Relaxed structures: P63/mmc Li3As(0001) on P63/mmc MoSe2(0001)

4 cells of Li3As(0001) on 7 of MoSe2(0001), with [1-210] along [5-4-10]; the film is strained by +0.8% and +0.8% in the plane and +0.1% along its normal. The learned potential PET-MAD placed the film on the substrate, for up to three pairs of terminations. DFT then relaxed up to 6 Å on each side of the interface, with the rest of the substrate held and the rest of the film rigid, and the same atoms of each slab alone.

The interface (24 As, 72 Li, 28 Mo and 56 Se atoms), relaxed in r2SCAN+rVV10:
180
Lattice="-1.655 8.5995 0 -6.6199 -5.733 0 0 0 60.48" pbc="T T F"
Se -6.615 -1.911 6.607
Se -3.305 -1.911 6.607
Se -4.96 0.955 6.607
Se -1.65 0.955 6.607
Se -6.615 3.822 6.607
Se -3.305 3.822 6.607
Se -1.65 6.688 6.607
Mo -6.617 -3.823 8.262
Mo -4.962 -0.956 8.262
Mo -1.652 -0.956 8.262
Mo -6.617 1.91 8.262
Mo -3.307 1.91 8.262
Mo -4.962 4.777 8.262
Mo -1.652 4.777 8.262
Se -6.617 -1.912 9.911
Se -3.307 -1.912 9.911
Se -4.962 0.954 9.911
Se -1.653 0.954 9.911
Se -6.617 3.821 9.911
Se -3.308 3.821 9.911
Se -1.653 6.687 9.911
Se -6.62 -3.822 13.196
Se -4.965 -0.955 13.196
Se -1.655 -0.956 13.196
Se -6.62 1.911 13.196
Se -3.31 1.911 13.196
Se -4.965 4.777 13.196
Se -1.655 4.777 13.196
Mo -6.62 -1.911 14.855
Mo -3.31 -1.911 14.855
Mo -4.965 0.956 14.855
Mo -1.655 0.955 14.855
Mo -6.62 3.822 14.855
Mo -3.31 3.822 14.855
Mo -1.655 6.689 14.855
Se -6.62 -3.822 16.514
Se -4.965 -0.955 16.514
Se -1.655 -0.956 16.514
Se -6.62 1.911 16.514
Se -3.31 1.911 16.514
Se -4.965 4.777 16.514
Se -1.655 4.777 16.514
Se -6.62 -1.911 19.759
Se -3.31 -1.911 19.759
Se -4.965 0.956 19.759
Se -1.655 0.955 19.759
Se -6.62 3.822 19.759
Se -3.31 3.822 19.759
Se -1.655 6.689 19.759
Mo -6.62 -3.822 21.418
Mo -4.965 -0.955 21.418
Mo -1.655 -0.956 21.418
Mo -6.62 1.911 21.418
Mo -3.31 1.911 21.418
Mo -4.965 4.777 21.418
Mo -1.655 4.777 21.418
Se -6.62 -1.911 23.077
Se -3.31 -1.911 23.077
Se -4.965 0.956 23.077
Se -1.655 0.955 23.077
Se -6.62 3.822 23.077
Se -3.31 3.822 23.077
Se -1.655 6.689 23.077
Se -6.606 -3.822 26.288
Se -4.946 -0.958 26.303
Se -1.635 -0.963 26.285
Se -6.597 1.914 26.287
Se -3.291 1.912 26.293
Se -4.944 4.774 26.294
Se -1.638 4.775 26.294
Mo -1.638 0.944 27.942
Mo -6.606 3.823 27.943
Mo -1.63 6.69 27.941
Mo -6.611 -1.917 27.953
Mo -3.281 -1.921 27.951
Mo -4.945 0.964 27.952
Mo -3.291 3.819 27.955
Se -6.611 -3.827 29.604
Se -4.945 -0.957 29.591
Se -1.629 -0.963 29.604
Se -6.599 1.919 29.605
Se -3.288 1.909 29.618
Se -4.946 4.771 29.618
Se -1.639 4.779 29.615
Li -1.55 1.875 32.076
Li -5.675 3.331 32.077
Li -2.343 6.155 32.078
Li -4.852 -0.986 32.172
As -5.663 -3.372 33.337
As -2.366 -0.497 33.334
As -6.502 0.92 33.336
As -3.189 3.795 33.331
Li -7.327 -1.471 33.378
Li -4.023 1.41 33.366
Li -8.155 2.836 33.39
Li -4.837 5.707 33.363
Li -1.541 1.882 34.636
Li -5.665 3.318 34.636
Li -2.365 6.172 34.636
Li -4.842 -0.988 34.669
Li -5.67 -3.377 35.947
Li -2.358 -0.502 35.948
Li -6.502 0.928 35.947
Li -3.188 3.793 35.945
Li -7.327 -1.464 37.241
As -4.844 -0.986 37.241
Li -4.017 1.403 37.241
As -1.534 1.88 37.241
Li -8.154 2.836 37.241
As -5.672 3.314 37.241
Li -4.844 5.702 37.241
As -2.362 6.18 37.241
Li -5.672 -3.375 38.526
Li -2.362 -0.508 38.526
Li -6.499 0.925 38.526
Li -3.189 3.791 38.526
Li -4.844 -0.986 39.833
Li -1.534 1.88 39.833
Li -5.672 3.314 39.833
Li -2.362 6.18 39.833
As -5.672 -3.375 41.119
Li -7.327 -1.464 41.119
As -2.362 -0.508 41.119
As -6.499 0.925 41.119
Li -4.017 1.403 41.119
Li -8.154 2.836 41.119
As -3.189 3.791 41.119
Li -4.844 5.702 41.119
Li -4.844 -0.986 42.405
Li -1.534 1.88 42.405
Li -5.672 3.314 42.405
Li -2.362 6.18 42.405
Li -5.672 -3.375 43.712
Li -2.362 -0.508 43.712
Li -6.499 0.925 43.712
Li -3.189 3.791 43.712
Li -7.327 -1.464 44.998
As -4.844 -0.986 44.998
Li -4.017 1.403 44.998
As -1.534 1.88 44.998
Li -8.154 2.836 44.998
As -5.672 3.314 44.998
Li -4.844 5.702 44.998
As -2.362 6.18 44.998
Li -5.672 -3.375 46.284
Li -2.362 -0.508 46.284
Li -6.499 0.925 46.284
Li -3.189 3.791 46.284
Li -4.844 -0.986 47.59
Li -1.534 1.88 47.59
Li -5.672 3.314 47.59
Li -2.362 6.18 47.59
As -5.672 -3.375 48.876
Li -7.327 -1.464 48.876
As -2.362 -0.508 48.876
As -6.499 0.925 48.876
Li -4.017 1.403 48.876
Li -8.154 2.836 48.876
As -3.189 3.791 48.876
Li -4.844 5.702 48.876
Li -4.846 -0.99 50.159
Li -1.536 1.877 50.159
Li -5.673 3.31 50.159
Li -2.363 6.177 50.159
Li -5.671 -3.38 51.413
Li -2.361 -0.514 51.413
Li -6.498 0.92 51.413
Li -3.188 3.786 51.413
Li -7.326 -1.466 52.647
Li -4.016 1.401 52.647
Li -8.153 2.834 52.647
Li -4.843 5.701 52.647
As -4.842 -0.986 52.765
As -1.532 1.88 52.765
As -5.669 3.314 52.765
As -2.36 6.18 52.765
Li -5.671 -3.376 53.905
Li -2.361 -0.509 53.905
Li -6.498 0.924 53.905
Li -3.188 3.79 53.905

The strained slab of P63/mmc Li3As(0001) alone (24 As and 72 Li atoms), relaxed in r2SCAN+rVV10:
96
Lattice="-1.655 8.5995 0 -6.6199 -5.733 0 0 0 35.84" pbc="T T F"
Li -4.843 -0.982 7.078
Li -1.537 1.87 7.075
Li -5.681 3.311 7.074
Li -2.348 6.186 7.075
As -5.665 -3.376 8.217
As -2.355 -0.509 8.217
As -6.494 0.924 8.214
As -3.183 3.79 8.213
Li -7.323 -1.466 8.329
Li -4.014 1.403 8.338
Li -4.838 5.702 8.32
Li -8.15 2.836 8.352
Li -4.835 -0.997 9.563
Li -1.526 1.882 9.564
Li -5.66 3.317 9.565
Li -2.36 6.178 9.565
Li -5.665 -3.376 10.822
Li -2.356 -0.505 10.822
Li -6.492 0.924 10.819
Li -3.182 3.792 10.82
Li -7.32 -1.464 12.102
As -4.838 -0.986 12.102
Li -4.01 1.403 12.102
As -1.528 1.88 12.102
Li -8.148 2.836 12.102
As -5.665 3.314 12.102
Li -4.838 5.702 12.102
As -2.355 6.18 12.102
Li -5.665 -3.375 13.388
Li -2.355 -0.508 13.388
Li -6.493 0.925 13.388
Li -3.183 3.791 13.388
Li -4.838 -0.986 14.694
Li -1.528 1.88 14.694
Li -5.665 3.314 14.694
Li -2.355 6.18 14.694
As -5.665 -3.375 15.98
Li -7.32 -1.464 15.98
As -2.355 -0.508 15.98
As -6.493 0.925 15.98
Li -4.01 1.403 15.98
Li -8.148 2.836 15.98
As -3.183 3.791 15.98
Li -4.838 5.702 15.98
Li -4.838 -0.986 17.266
Li -1.528 1.88 17.266
Li -5.665 3.314 17.266
Li -2.355 6.18 17.266
Li -5.665 -3.375 18.573
Li -2.355 -0.508 18.573
Li -6.493 0.925 18.573
Li -3.183 3.791 18.573
Li -7.32 -1.464 19.859
As -4.838 -0.986 19.859
Li -4.01 1.403 19.859
As -1.528 1.88 19.859
Li -8.148 2.836 19.859
As -5.665 3.314 19.859
Li -4.838 5.702 19.859
As -2.355 6.18 19.859
Li -5.665 -3.375 21.145
Li -2.355 -0.508 21.145
Li -6.493 0.925 21.145
Li -3.183 3.791 21.145
Li -4.838 -0.986 22.452
Li -1.528 1.88 22.452
Li -5.665 3.314 22.452
Li -2.355 6.18 22.452
As -5.665 -3.375 23.738
Li -7.32 -1.464 23.738
As -2.355 -0.508 23.738
As -6.493 0.925 23.738
Li -4.01 1.403 23.738
Li -8.148 2.836 23.738
As -3.183 3.791 23.738
Li -4.838 5.702 23.738
Li -4.839 -0.99 25.02
Li -1.529 1.877 25.02
Li -5.667 3.31 25.02
Li -2.357 6.177 25.02
Li -5.664 -3.38 26.275
Li -2.354 -0.514 26.275
Li -6.492 0.92 26.275
Li -3.182 3.786 26.275
Li -7.319 -1.466 27.508
Li -4.01 1.401 27.508
Li -8.147 2.834 27.508
Li -4.837 5.701 27.508
As -4.835 -0.986 27.626
As -1.525 1.88 27.626
As -5.663 3.314 27.626
As -2.353 6.18 27.626
Li -5.664 -3.376 28.767
Li -2.354 -0.509 28.767
Li -6.492 0.924 28.767
Li -3.182 3.79 28.767
